Relaxed structures from a DFT study of the etch step (*O)3Si(OCH3) + HF(g) → (*O)2SiF(OCH3) + *OH (HF breaking the Si-O back bond) on α-cristobalite SiO2(101) with 4.9 single silanols per nm²

They can include metastable forms, forms that only their symmetry keeps from distorting, and reference structures, such as a clean host or a free molecule. Many lattices were held, and may come from another functional. Learned potentials proposed many of the starting structures, and made any amorphous part.

A slab (1 C, 1 F, 19 H, 64 O and 32 Si atoms), relaxed in r2SCAN+rVV10 with the first 40 atoms held:
117
Lattice="12.8567 0 0 -2.0524 12.6918 0 0 0 22.5" pbc="T T F"
H 7.08 2.814 6
H 3.353 5.987 6
H -0.375 9.16 6
H 8.755 12.333 6
H 1.73 0.184 6.474
H 10.859 3.357 6.474
H 7.132 6.53 6.474
H 3.405 9.703 6.474
O 5.86 1.102 7.332
O 2.133 4.275 7.332
O 11.262 7.448 7.332
O 7.535 10.621 7.332
Si 6.589 2.542 7.355
Si 2.862 5.715 7.355
Si -0.866 8.888 7.355
Si 8.264 12.061 7.355
Si 2.254 0.295 7.843
O 9.267 0.518 7.774
Si 11.383 3.467 7.843
O 5.539 3.691 7.774
Si 7.656 6.64 7.843
O 1.812 6.864 7.774
Si 3.929 9.813 7.843
O 10.941 10.037 7.774
O 0 2.816 7.898
O 9.129 5.989 7.898
O 5.402 9.162 7.898
O 1.675 12.335 7.898
Si 5.232 0.017 8.345
O 2.383 1.84 8.29
Si 1.505 3.19 8.345
O 11.512 5.013 8.29
Si 10.634 6.363 8.345
O 7.785 8.186 8.29
Si 6.907 9.536 8.345
O 4.058 11.358 8.29
O 7.806 2.577 8.414
O 4.078 5.75 8.414
O 0.351 8.923 8.414
O 9.481 12.096 8.414
Si 9.105 1.721 8.845
Si 5.374 4.89 8.849
O 10.408 2.675 8.868
O 6.681 5.842 8.866
Si 1.652 8.066 8.853
O 2.954 9.023 8.865
Si 10.777 11.237 8.851
O -0.772 12.189 8.867
O 5.287 0.652 9.826
O 1.524 3.831 9.826
O 10.688 6.991 9.829
O 6.929 10.163 9.834
O 8.916 1.143 10.346
O 5.143 4.292 10.33
O 10.551 10.666 10.345
O 1.467 7.508 10.356
Si 4.638 0.418 11.278
O 0.124 2.158 11.272
Si 0.893 3.587 11.289
O 9.205 5.382 11.271
Si 10.045 6.765 11.287
Si 6.331 9.946 11.316
O 1.8 11.696 11.269
O 5.533 8.542 11.351
O 3.612 1.617 11.601
O -0.13 4.782 11.646
O 9.048 7.99 11.609
O 5.363 11.197 11.658
Si 9.449 1.397 11.848
Si 5.68 4.493 11.844
Si 1.981 7.701 11.882
Si 11.096 10.855 11.857
O 7.151 3.832 11.98
O -0.287 10.211 11.985
O 10.892 0.732 12.087
O 3.45 7.07 12.075
O 9.572 2.959 12.226
O 5.832 6.058 12.202
O -1.628 12.418 12.248
Si 8.659 4.296 12.331
O 2.093 9.265 12.295
Si 1.232 10.625 12.337
O 5.8 0.444 12.406
Si 12.441 1.1 12.379
O 2.076 3.604 12.391
O 11.197 6.744 12.417
Si 4.989 7.427 12.405
O 7.523 9.977 12.405
Si 3.387 2.734 12.757
O 4.664 3.724 12.844
Si -0.313 5.918 12.798
O 0.935 6.94 12.843
Si 8.822 9.089 12.776
Si 5.086 12.308 12.787
O 8.365 0.713 12.87
O 10.1 10.08 12.867
O 8.797 4.976 13.805
O 1.365 11.376 13.786
O 12.57 1.741 13.865
O 5.113 7.965 13.924
H 3.313 1.054 14.223
H 8.161 1.785 14.164
H 0.605 1.903 14.199
O 3.067 1.986 14.168
H 5.988 8.207 14.249
O 8.492 8.357 14.188
O 4.935 11.585 14.212
O -0.418 5.267 14.273
H 8.822 7.457 14.307
H 11.878 4.493 14.377
H 8.536 4.376 14.518
H 1.316 10.824 14.571
F 8.02 2.427 14.848
H 5.597 0.115 15.178
C 4.406 12.168 15.4
H 7.22 0.072 15.909
H 4.09 11.354 16.055

A slab (1 C, 1 F, 19 H, 64 O and 32 Si atoms), relaxed in r2SCAN+rVV10 with the first 40 atoms held:
117
Lattice="12.8567 0 0 -2.0524 12.6918 0 0 0 22.5" pbc="T T F"
H 7.08 2.814 6
H 3.353 5.987 6
H -0.375 9.16 6
H 8.755 12.333 6
H 1.73 0.184 6.474
H 10.859 3.357 6.474
H 7.132 6.53 6.474
H 3.405 9.703 6.474
O 5.86 1.102 7.332
O 2.133 4.275 7.332
O 11.262 7.448 7.332
O 7.535 10.621 7.332
Si 6.589 2.542 7.355
Si 2.862 5.715 7.355
Si -0.866 8.888 7.355
Si 8.264 12.061 7.355
Si 2.254 0.295 7.843
O 9.267 0.518 7.774
Si 11.383 3.467 7.843
O 5.539 3.691 7.774
Si 7.656 6.64 7.843
O 1.812 6.864 7.774
Si 3.929 9.813 7.843
O 10.941 10.037 7.774
O 0 2.816 7.898
O 9.129 5.989 7.898
O 5.402 9.162 7.898
O 1.675 12.335 7.898
Si 5.232 0.017 8.345
O 2.383 1.84 8.29
Si 1.505 3.19 8.345
O 11.512 5.013 8.29
Si 10.634 6.363 8.345
O 7.785 8.186 8.29
Si 6.907 9.536 8.345
O 4.058 11.358 8.29
O 7.806 2.577 8.414
O 4.078 5.75 8.414
O 0.351 8.923 8.414
O 9.481 12.096 8.414
Si 9.11 1.722 8.845
Si 5.377 4.889 8.849
Si 10.769 11.239 8.85
O 10.41 2.679 8.857
O 6.676 5.848 8.862
Si 1.65 8.059 8.86
O 2.95 9.022 8.868
O -0.771 12.179 8.87
O 1.568 3.868 9.803
O 10.719 7.048 9.799
O 6.886 10.16 9.844
O 5.26 0.576 9.871
O 5.194 4.254 10.323
O 10.44 10.712 10.342
O 8.977 1.16 10.35
O 1.476 7.454 10.352
O 9.041 5.57 11.145
O 0.212 2.134 11.196
Si 0.92 3.588 11.242
Si 9.998 6.865 11.217
Si 4.573 0.34 11.313
Si 6.261 9.963 11.32
O 1.682 11.641 11.28
O 5.428 8.575 11.352
O 9.086 8.147 11.534
O 3.604 1.602 11.608
O -0.174 4.726 11.571
O 5.343 11.235 11.715
Si 9.522 1.599 11.806
Si 5.702 4.505 11.842
O 9.734 3.203 11.912
Si 1.888 7.647 11.911
O -0.451 10.153 11.916
Si 10.98 10.888 11.852
O 7.194 3.932 12.078
O 5.766 6.084 12.133
O 10.933 0.904 12.173
Si 8.72 4.42 12.239
O 3.381 7.12 12.211
O 1.833 9.194 12.325
Si 1.045 10.589 12.332
O -1.652 12.433 12.263
Si 12.508 1.164 12.37
O 2.089 3.648 12.36
O 11.127 6.731 12.37
Si 4.946 7.448 12.423
O 7.425 9.958 12.44
O 5.635 0.251 12.543
Si 3.389 2.752 12.729
Si -0.428 5.836 12.72
O 8.379 1.147 12.842
O 4.683 3.713 12.827
O 0.863 6.795 12.837
Si 8.762 9.132 12.771
O 9.98 10.19 12.917
Si 4.546 11.73 13.027
O 3.727 10.463 13.589
O 8.983 5.003 13.742
H 8.611 0.942 13.751
O -0.067 1.874 13.814
O 1.007 11.375 13.768
O 5.241 7.908 13.947
H 9.906 4.961 14.042
H 0.862 1.876 14.102
O 2.994 2.044 14.149
O -0.82 5.091 14.119
O 8.458 8.291 14.13
H -0.471 4.198 14.248
H 8.803 7.391 14.198
H 6.171 7.99 14.199
H 3.368 1.167 14.299
F 5.393 12.146 14.313
H 0.522 10.945 14.478
H 2.82 9.303 14.995
C 3.487 10.166 14.959
H 4.419 9.905 15.462
H 3.017 11.012 15.47

A slab (1 C, 1 F, 19 H, 64 O and 32 Si atoms), relaxed in r2SCAN+rVV10 with the first 40 atoms held:
117
Lattice="12.8567 0 0 -2.0524 12.6918 0 0 0 22.5" pbc="T T F"
H 7.08 2.814 6
H 3.353 5.987 6
H -0.375 9.16 6
H 8.755 12.333 6
H 1.73 0.184 6.474
H 10.859 3.357 6.474
H 7.132 6.53 6.474
H 3.405 9.703 6.474
O 5.86 1.102 7.332
O 2.133 4.275 7.332
O 11.262 7.448 7.332
O 7.535 10.621 7.332
Si 6.589 2.542 7.355
Si 2.862 5.715 7.355
Si -0.866 8.888 7.355
Si 8.264 12.061 7.355
Si 2.254 0.295 7.843
O 9.267 0.518 7.774
Si 11.383 3.467 7.843
O 5.539 3.691 7.774
Si 7.656 6.64 7.843
O 1.812 6.864 7.774
Si 3.929 9.813 7.843
O 10.941 10.037 7.774
O 0 2.816 7.898
O 9.129 5.989 7.898
O 5.402 9.162 7.898
O 1.675 12.335 7.898
Si 5.232 0.017 8.345
O 2.383 1.84 8.29
Si 1.505 3.19 8.345
O 11.512 5.013 8.29
Si 10.634 6.363 8.345
O 7.785 8.186 8.29
Si 6.907 9.536 8.345
O 4.058 11.358 8.29
O 7.806 2.577 8.414
O 4.078 5.75 8.414
O 0.351 8.923 8.414
O 9.481 12.096 8.414
Si 9.107 1.717 8.853
O 10.409 2.671 8.85
Si 5.375 4.888 8.856
O 6.677 5.844 8.862
Si 1.65 8.063 8.857
O 2.955 9.018 8.869
Si 10.771 11.24 8.85
O -0.77 12.18 8.867
O 1.589 3.879 9.796
O 10.721 7.047 9.8
O 6.841 10.165 9.842
O 5.291 0.573 9.867
O 5.178 4.28 10.344
O 10.459 10.72 10.348
O 8.975 1.156 10.365
O 1.462 7.486 10.359
O 0.239 2.153 11.187
Si 0.974 3.592 11.249
O 9 5.644 11.175
Si 10.014 6.892 11.23
O 5.644 8.266 11.208
O 1.684 11.554 11.152
Si 4.583 0.24 11.276
Si 6.232 9.774 11.283
O 3.592 1.465 11.618
O -0.087 4.748 11.609
O 9.149 8.205 11.55
Si 9.564 1.663 11.795
O 9.803 3.266 11.761
O 5.03 10.756 11.763
Si 5.719 4.386 11.87
Si 1.919 7.677 11.904
Si 10.989 10.913 11.862
O 7.24 3.868 11.994
O -0.457 10.143 11.95
O 10.96 0.913 12.124
O 3.414 7.119 12.136
Si 8.745 4.413 12.197
O -1.608 12.459 12.246
O 2.172 3.599 12.34
O 1.927 9.231 12.332
Si 1.047 10.582 12.299
Si 12.529 1.181 12.354
O 5.727 5.917 12.362
O 11.154 6.725 12.367
Si 4.989 7.342 12.381
O 7.385 9.954 12.399
O 5.671 0.085 12.492
Si 3.404 2.621 12.734
Si -0.383 5.864 12.739
O 4.757 3.498 12.827
Si 8.756 9.19 12.764
O 0.893 6.851 12.851
O 9.941 10.277 12.92
O 8.498 1.418 12.971
Si 4.5 11.547 13.057
H 8.638 0.699 13.592
O 8.988 4.915 13.727
O 1.059 11.378 13.723
O -0.069 1.894 13.8
O 5.237 8.058 13.818
H 9.904 4.873 14.041
F 5.747 11.927 13.974
H 0.849 1.864 14.119
O 2.966 1.905 14.136
O -0.763 5.132 14.146
H 6.157 8.079 14.121
O 8.421 8.369 14.13
O 3.574 10.755 14.126
H 1.931 11.228 14.145
H 3.119 0.948 14.17
H -0.417 4.239 14.276
H 8.884 7.54 14.297
C 3.944 10.192 15.396
H 3.525 9.189 15.455
H 5.026 10.135 15.502
H 3.53 10.826 16.184

A slab (1 C, 1 F, 19 H, 64 O and 32 Si atoms), relaxed in r2SCAN+rVV10 with the first 40 atoms held:
117
Lattice="12.8567 0 0 -2.0524 12.6918 0 0 0 22.5" pbc="T T F"
H 7.08 2.814 6
H 3.353 5.987 6
H -0.375 9.16 6
H 8.755 12.333 6
H 1.73 0.184 6.474
H 10.859 3.357 6.474
H 7.132 6.53 6.474
H 3.405 9.703 6.474
O 5.86 1.102 7.332
O 2.133 4.275 7.332
O 11.262 7.448 7.332
O 7.535 10.621 7.332
Si 6.589 2.542 7.355
Si 2.862 5.715 7.355
Si -0.866 8.888 7.355
Si 8.264 12.061 7.355
Si 2.254 0.295 7.843
O 9.267 0.518 7.774
Si 11.383 3.467 7.843
O 5.539 3.691 7.774
Si 7.656 6.64 7.843
O 1.812 6.864 7.774
Si 3.929 9.813 7.843
O 10.941 10.037 7.774
O 0 2.816 7.898
O 9.129 5.989 7.898
O 5.402 9.162 7.898
O 1.675 12.335 7.898
Si 5.232 0.017 8.345
O 2.383 1.84 8.29
Si 1.505 3.19 8.345
O 11.512 5.013 8.29
Si 10.634 6.363 8.345
O 7.785 8.186 8.29
Si 6.907 9.536 8.345
O 4.058 11.358 8.29
O 7.806 2.577 8.414
O 4.078 5.75 8.414
O 0.351 8.923 8.414
O 9.481 12.096 8.414
Si 9.11 1.722 8.847
Si 10.774 11.236 8.849
O 10.409 2.678 8.865
Si 5.379 4.891 8.85
O 6.679 5.851 8.864
Si 1.651 8.065 8.858
O 2.953 9.023 8.865
O -0.772 12.185 8.869
O 5.23 0.625 9.841
O 1.553 3.841 9.82
O 10.682 7.022 9.814
O 6.896 10.183 9.83
O 8.951 1.145 10.349
O 5.212 4.283 10.338
O 10.507 10.656 10.329
O 1.473 7.486 10.356
O 0.198 2.117 11.235
O 9.225 5.347 11.194
Si 4.617 0.421 11.317
Si 0.916 3.568 11.272
Si 10.017 6.758 11.252
O 5.482 8.549 11.307
Si 6.291 9.947 11.306
O 1.826 11.685 11.427
O -0.147 4.736 11.613
O 8.994 7.953 11.601
O 3.608 1.632 11.657
O 5.305 11.164 11.724
Si 11.092 10.809 11.831
Si 9.508 1.389 11.851
Si 5.723 4.516 11.858
Si 1.961 7.673 11.894
O -0.303 10.138 11.878
O 10.964 0.75 12.086
O 7.196 3.897 12.102
O 3.438 7.058 12.111
O 9.618 2.955 12.213
O 5.848 6.091 12.183
O -1.593 12.365 12.233
Si 8.737 4.304 12.339
O 2.065 9.228 12.308
O 5.84 0.517 12.382
Si 12.522 1.07 12.359
O 2.075 3.629 12.399
O 11.177 6.753 12.379
Si 4.979 7.439 12.385
O 7.492 9.966 12.389
Si 1.163 10.569 12.411
Si -0.366 5.88 12.743
O 8.471 0.634 12.841
Si 3.397 2.781 12.789
O 4.684 3.76 12.839
O 0.918 6.855 12.829
Si 8.79 9.074 12.753
O 10.082 10.042 12.841
Si 5.117 12.387 12.757
O -0.118 1.73 13.832
O 8.96 4.987 13.803
O 5.191 8.006 13.892
O 0.99 11.098 13.917
H 9.869 4.947 14.139
H 0.778 1.666 14.195
O 3.059 2.129 14.234
O -0.745 5.179 14.166
H 6.101 7.979 14.218
O 8.424 8.357 14.17
H 8.803 7.485 14.332
O 4.795 11.878 14.29
H -0.314 4.343 14.377
H 1.642 11.631 14.395
H 3.702 1.527 14.639
H 6.012 10.276 14.807
H 3.585 12.435 14.883
F 4.766 0.069 15.224
C 5.78 11.28 15.161
H 6.68 11.897 15.18
H 5.342 11.227 16.156

A slab (1 C, 1 F, 19 H, 64 O and 32 Si atoms), relaxed in r2SCAN+rVV10 with the first 40 atoms held:
117
Lattice="12.8567 0 0 -2.0524 12.6918 0 0 0 22.5" pbc="T T F"
H 7.08 2.814 6
H 3.353 5.987 6
H -0.375 9.16 6
H 8.755 12.333 6
H 1.73 0.184 6.474
H 10.859 3.357 6.474
H 7.132 6.53 6.474
H 3.405 9.703 6.474
O 5.86 1.102 7.332
O 2.133 4.275 7.332
O 11.262 7.448 7.332
O 7.535 10.621 7.332
Si 6.589 2.542 7.355
Si 2.862 5.715 7.355
Si -0.866 8.888 7.355
Si 8.264 12.061 7.355
Si 2.254 0.295 7.843
O 9.267 0.518 7.774
Si 11.383 3.467 7.843
O 5.539 3.691 7.774
Si 7.656 6.64 7.843
O 1.812 6.864 7.774
Si 3.929 9.813 7.843
O 10.941 10.037 7.774
O 0 2.816 7.898
O 9.129 5.989 7.898
O 5.402 9.162 7.898
O 1.675 12.335 7.898
Si 5.232 0.017 8.345
O 2.383 1.84 8.29
Si 1.505 3.19 8.345
O 11.512 5.013 8.29
Si 10.634 6.363 8.345
O 7.785 8.186 8.29
Si 6.907 9.536 8.345
O 4.058 11.358 8.29
O 7.806 2.577 8.414
O 4.078 5.75 8.414
O 0.351 8.923 8.414
O 9.481 12.096 8.414
Si 9.108 1.721 8.85
Si 1.648 8.064 8.85
O 10.409 2.677 8.863
Si 5.379 4.893 8.855
O 6.68 5.85 8.865
O 2.954 9.017 8.868
Si 10.779 11.238 8.854
O -0.773 12.191 8.865
O 5.26 0.636 9.835
O 1.538 3.838 9.821
O 10.667 7.017 9.817
O 6.909 10.164 9.832
O 8.932 1.152 10.35
O 1.427 7.469 10.336
O 5.194 4.334 10.363
O 10.567 10.672 10.352
O 0.11 2.15 11.227
O 9.169 5.375 11.207
Si 9.98 6.777 11.25
Si 4.601 0.412 11.288
Si 0.87 3.581 11.261
O 5.459 8.545 11.311
Si 6.262 9.957 11.293
O 1.735 11.705 11.296
O 3.591 1.638 11.591
O -0.168 4.773 11.591
O 8.975 7.993 11.582
O 5.266 11.181 11.627
Si 9.418 1.402 11.876
Si 5.664 4.541 11.902
Si 1.902 7.674 11.868
Si 11.067 10.863 11.883
O 10.882 0.778 12.137
O 3.375 7.045 12.084
O -0.32 10.233 12.074
O 9.544 2.974 12.225
O 7.14 3.942 12.153
O 2.048 9.237 12.235
O 5.769 6.111 12.29
O -1.661 12.427 12.276
O 5.762 0.449 12.415
Si 12.435 1.126 12.375
O 2.028 3.615 12.392
Si 8.688 4.335 12.36
O 11.133 6.766 12.384
Si 4.898 7.463 12.375
O 7.436 9.967 12.402
Si 1.219 10.617 12.386
Si 3.349 2.748 12.746
Si -0.408 5.894 12.739
O 8.351 0.661 12.832
O 4.614 3.752 12.849
O 0.862 6.892 12.83
Si 8.751 9.093 12.754
O 10.025 10.085 12.846
Si 5.06 12.311 12.768
O -0.189 1.831 13.829
O 8.93 5.029 13.817
O 4.976 8.114 13.885
O 1.453 11.243 13.864
H 9.841 4.991 14.148
O -0.768 5.162 14.149
H 0.716 1.784 14.171
O 2.999 2.008 14.156
H 5.856 8.356 14.21
O 8.409 8.351 14.159
O 4.905 11.543 14.178
H 3.372 1.129 14.3
H -0.414 4.275 14.292
H 8.709 7.44 14.27
H 1.996 10.679 14.445
H 3.776 8.959 14.651
F 3.067 9.362 15.147
H 5.794 0.154 15.318
C 4.627 12.206 15.41
H 7.533 0.124 15.72
H 4.432 11.441 16.161

A slab (1 C, 1 F, 19 H, 64 O and 32 Si atoms), relaxed in r2SCAN+rVV10 with the first 40 atoms held:
117
Lattice="12.8567 0 0 -2.0524 12.6918 0 0 0 22.5" pbc="T T F"
H 7.08 2.814 6
H 3.353 5.987 6
H -0.375 9.16 6
H 8.755 12.333 6
H 1.73 0.184 6.474
H 10.859 3.357 6.474
H 7.132 6.53 6.474
H 3.405 9.703 6.474
O 5.86 1.102 7.332
O 2.133 4.275 7.332
O 11.262 7.448 7.332
O 7.535 10.621 7.332
Si 6.589 2.542 7.355
Si 2.862 5.715 7.355
Si -0.866 8.888 7.355
Si 8.264 12.061 7.355
Si 2.254 0.295 7.843
O 9.267 0.518 7.774
Si 11.383 3.467 7.843
O 5.539 3.691 7.774
Si 7.656 6.64 7.843
O 1.812 6.864 7.774
Si 3.929 9.813 7.843
O 10.941 10.037 7.774
O 0 2.816 7.898
O 9.129 5.989 7.898
O 5.402 9.162 7.898
O 1.675 12.335 7.898
Si 5.232 0.017 8.345
O 2.383 1.84 8.29
Si 1.505 3.19 8.345
O 11.512 5.013 8.29
Si 10.634 6.363 8.345
O 7.785 8.186 8.29
Si 6.907 9.536 8.345
O 4.058 11.358 8.29
O 7.806 2.577 8.414
O 4.078 5.75 8.414
O 0.351 8.923 8.414
O 9.481 12.096 8.414
Si 9.109 1.723 8.845
Si 10.774 11.237 8.848
O 10.409 2.679 8.865
Si 5.378 4.89 8.855
O 6.68 5.847 8.865
Si 1.651 8.067 8.86
O 2.956 9.02 8.865
O -0.774 12.187 8.867
O 5.283 0.628 9.84
O 1.531 3.833 9.823
O 10.669 7.013 9.819
O 6.908 10.166 9.833
O 8.942 1.146 10.345
O 5.19 4.296 10.348
O 10.508 10.664 10.333
O 1.459 7.523 10.371
O 0.108 2.143 11.237
O 9.182 5.352 11.201
O 1.738 11.647 11.21
Si 4.59 0.359 11.27
Si 0.877 3.57 11.27
Si 9.987 6.758 11.251
O 5.479 8.512 11.294
Si 6.267 9.924 11.291
O 3.582 1.581 11.587
O -0.15 4.766 11.617
O 8.971 7.965 11.588
O 5.271 11.146 11.655
Si 11.046 10.84 11.848
Si 9.436 1.392 11.865
Si 5.662 4.5 11.886
Si 1.922 7.713 11.917
O -0.348 10.184 11.961
O 10.889 0.757 12.145
O 7.146 3.907 12.129
O 3.394 7.099 12.147
O 9.555 2.958 12.23
O -1.657 12.399 12.246
O 5.761 6.066 12.254
Si 1.154 10.635 12.346
O 5.721 0.347 12.44
Si 12.449 1.102 12.375
O 2.047 3.585 12.387
Si 8.688 4.315 12.352
O 11.138 6.756 12.386
Si 4.943 7.452 12.412
O 2.018 9.269 12.352
O 7.448 9.957 12.397
Si 3.353 2.695 12.743
Si 8.756 9.072 12.749
O 8.357 0.646 12.812
O 4.629 3.688 12.834
Si -0.394 5.9 12.751
O 0.872 6.898 12.844
O 10.028 10.066 12.843
Si 5.068 12.307 12.761
O -0.167 1.773 13.84
O 8.922 5.011 13.809
O 1.203 11.431 13.756
O 5.152 8.073 13.894
O 2.998 1.942 14.143
H 9.832 4.971 14.141
H 3.262 1.013 14.212
H 0.747 1.746 14.164
O -0.767 5.188 14.17
H 6.062 8.132 14.214
O 8.41 8.347 14.165
H 8.741 7.451 14.302
O 4.943 11.676 14.272
H -0.353 4.34 14.366
H 1.759 11.068 14.478
H 6.95 11.153 14.568
H 3.759 11.046 14.958
C 6.088 11.496 15.139
F 3.019 10.668 15.465
H 6.318 12.441 15.632
H 5.815 10.743 15.878

A slab (1 C, 1 F, 19 H, 64 O and 32 Si atoms), relaxed in r2SCAN+rVV10 with the first 40 atoms held:
117
Lattice="12.8567 0 0 -2.0524 12.6918 0 0 0 22.5" pbc="T T F"
H 7.08 2.814 6
H 3.353 5.987 6
H -0.375 9.16 6
H 8.755 12.333 6
H 1.73 0.184 6.474
H 10.859 3.357 6.474
H 7.132 6.53 6.474
H 3.405 9.703 6.474
O 5.86 1.102 7.332
O 2.133 4.275 7.332
O 11.262 7.448 7.332
O 7.535 10.621 7.332
Si 6.589 2.542 7.355
Si 2.862 5.715 7.355
Si -0.866 8.888 7.355
Si 8.264 12.061 7.355
Si 2.254 0.295 7.843
O 9.267 0.518 7.774
Si 11.383 3.467 7.843
O 5.539 3.691 7.774
Si 7.656 6.64 7.843
O 1.812 6.864 7.774
Si 3.929 9.813 7.843
O 10.941 10.037 7.774
O 0 2.816 7.898
O 9.129 5.989 7.898
O 5.402 9.162 7.898
O 1.675 12.335 7.898
Si 5.232 0.017 8.345
O 2.383 1.84 8.29
Si 1.505 3.19 8.345
O 11.512 5.013 8.29
Si 10.634 6.363 8.345
O 7.785 8.186 8.29
Si 6.907 9.536 8.345
O 4.058 11.358 8.29
O 7.806 2.577 8.414
O 4.078 5.75 8.414
O 0.351 8.923 8.414
O 9.481 12.096 8.414
Si 5.379 4.893 8.846
Si 9.107 1.72 8.853
O 10.408 2.677 8.865
O 6.68 5.849 8.867
Si 1.651 8.064 8.853
O 2.953 9.02 8.865
Si 10.781 11.238 8.855
O -0.774 12.195 8.865
O 5.23 0.665 9.822
O 1.531 3.845 9.817
O 10.667 7.019 9.817
O 6.903 10.181 9.826
O 5.198 4.295 10.341
O 1.46 7.463 10.34
O 8.931 1.151 10.356
O 10.595 10.662 10.354
O 9.198 5.375 11.225
Si 4.574 0.439 11.277
O 0.109 2.181 11.256
Si 0.873 3.608 11.264
Si 9.992 6.787 11.257
O 5.448 8.575 11.301
Si 6.25 9.982 11.288
O 1.74 11.716 11.285
O 3.569 1.664 11.614
O -0.155 4.807 11.598
O 8.978 7.997 11.588
O 5.269 11.214 11.637
Si 9.427 1.385 11.883
Si 5.705 4.551 11.853
Si 1.945 7.691 11.872
Si 11.086 10.87 11.886
O 10.894 0.767 12.134
O 7.166 3.933 12.145
O 3.411 7.063 12.12
O -0.306 10.245 12.125
O 9.559 2.958 12.23
O 5.808 6.118 12.187
O 2.078 9.262 12.203
O -1.644 12.439 12.253
O 5.753 0.487 12.379
Si 12.445 1.128 12.383
O 2.051 3.662 12.376
Si 8.717 4.325 12.369
O 11.15 6.798 12.388
Si 4.946 7.476 12.388
O 7.442 9.995 12.384
Si 1.239 10.629 12.391
Si -0.386 5.934 12.744
Si 8.75 9.115 12.741
Si 3.357 2.794 12.755
O 4.689 3.745 12.85
O 0.888 6.925 12.832
O 10.029 10.1 12.842
Si 5.03 12.351 12.775
O 8.37 0.638 12.852
O 8.943 5.004 13.832
O -0.182 1.799 13.851
O 5.136 8.045 13.893
O 1.439 11.229 13.881
H 0.702 1.692 14.23
O 3.03 2.163 14.21
H 5.673 2.915 14.194
H 9.847 4.96 14.177
O -0.747 5.212 14.16
H 6.046 8.167 14.196
O 8.385 8.395 14.155
H 2.348 11.314 14.201
O 4.684 11.696 14.212
H -0.33 4.363 14.348
H 8.764 7.525 14.328
H 3.776 1.823 14.723
H 6.577 10.927 14.685
F 5.8 2.297 14.888
C 5.648 11.243 15.168
H 5.219 10.394 15.7
H 5.865 12.05 15.872

A slab (1 C, 1 F, 19 H, 64 O and 32 Si atoms), relaxed in r2SCAN+rVV10 with the first 40 atoms held:
117
Lattice="12.8567 0 0 -2.0524 12.6918 0 0 0 22.5" pbc="T T F"
H 7.08 2.814 6
H 3.353 5.987 6
H -0.375 9.16 6
H 8.755 12.333 6
H 1.73 0.184 6.474
H 10.859 3.357 6.474
H 7.132 6.53 6.474
H 3.405 9.703 6.474
O 5.86 1.102 7.332
O 2.133 4.275 7.332
O 11.262 7.448 7.332
O 7.535 10.621 7.332
Si 6.589 2.542 7.355
Si 2.862 5.715 7.355
Si -0.866 8.888 7.355
Si 8.264 12.061 7.355
Si 2.254 0.295 7.843
O 9.267 0.518 7.774
Si 11.383 3.467 7.843
O 5.539 3.691 7.774
Si 7.656 6.64 7.843
O 1.812 6.864 7.774
Si 3.929 9.813 7.843
O 10.941 10.037 7.774
O 0 2.816 7.898
O 9.129 5.989 7.898
O 5.402 9.162 7.898
O 1.675 12.335 7.898
Si 5.232 0.017 8.345
O 2.383 1.84 8.29
Si 1.505 3.19 8.345
O 11.512 5.013 8.29
Si 10.634 6.363 8.345
O 7.785 8.186 8.29
Si 6.907 9.536 8.345
O 4.058 11.358 8.29
O 7.806 2.577 8.414
O 4.078 5.75 8.414
O 0.351 8.923 8.414
O 9.481 12.096 8.414
Si 5.381 4.896 8.844
Si 9.102 1.716 8.851
O 10.407 2.666 8.867
O 6.68 5.852 8.862
Si 1.65 8.068 8.858
O 2.955 9.021 8.863
Si 10.777 11.239 8.852
O -0.771 12.19 8.864
O 5.304 0.621 9.842
O 1.538 3.809 9.839
O 10.636 7.031 9.814
O 6.978 10.15 9.825
O 8.869 1.105 10.343
O 5.205 4.311 10.334
O 1.449 7.526 10.366
O 10.544 10.699 10.352
H 5.421 12.004 10.783
O -0.03 2.222 11.229
Si 4.571 0.468 11.271
Si 0.835 3.592 11.273
O 9.066 5.539 11.283
Si 9.954 6.892 11.27
O 5.385 8.648 11.341
Si 6.245 10.018 11.257
O 1.719 11.76 11.313
O 5.23 11.276 11.39
O 3.555 1.717 11.468
O -0.126 4.848 11.583
O 9.007 8.156 11.585
Si 9.365 1.49 11.849
Si 5.668 4.581 11.861
Si 1.908 7.744 11.909
Si 11.04 10.936 11.875
O 9.573 3.081 11.984
O 10.787 0.789 12.148
O 3.379 7.122 12.138
O -0.353 10.292 12.051
O 7.123 3.941 12.15
O 5.78 6.156 12.187
O -1.689 12.513 12.237
Si 8.67 4.38 12.34
O 2.011 9.307 12.312
O 5.658 0.579 12.446
Si 12.34 1.168 12.365
O 11.136 6.825 12.369
Si 4.925 7.508 12.397
O 7.375 10.045 12.408
Si 1.174 10.685 12.406
O 1.952 3.508 12.453
Si 3.37 2.766 12.696
Si -0.409 5.956 12.735
O 4.572 3.841 12.791
Si 8.726 9.226 12.782
O 8.272 0.965 12.907
O 0.857 6.956 12.854
O 9.986 10.235 12.872
Si 6.839 0.567 13.519
O 12.533 1.854 13.836
O 8.897 4.846 13.872
O 5.255 7.993 13.917
O 1.353 11.282 13.902
O 3.294 1.946 14.109
H 9.79 5.102 14.142
O -0.774 5.206 14.134
H 1.139 12.211 14.052
H -0.463 4.3 14.246
O 8.559 8.512 14.22
H 4.904 8.841 14.208
F 4.935 11.839 14.202
H 0.53 1.724 14.262
H 7.694 8.13 14.409
O 6.338 1.623 14.647
H 4.154 1.889 14.557
H 8.017 2.72 15.212
C 7.197 2.156 15.664
H 7.594 1.356 16.295
H 6.602 2.834 16.276
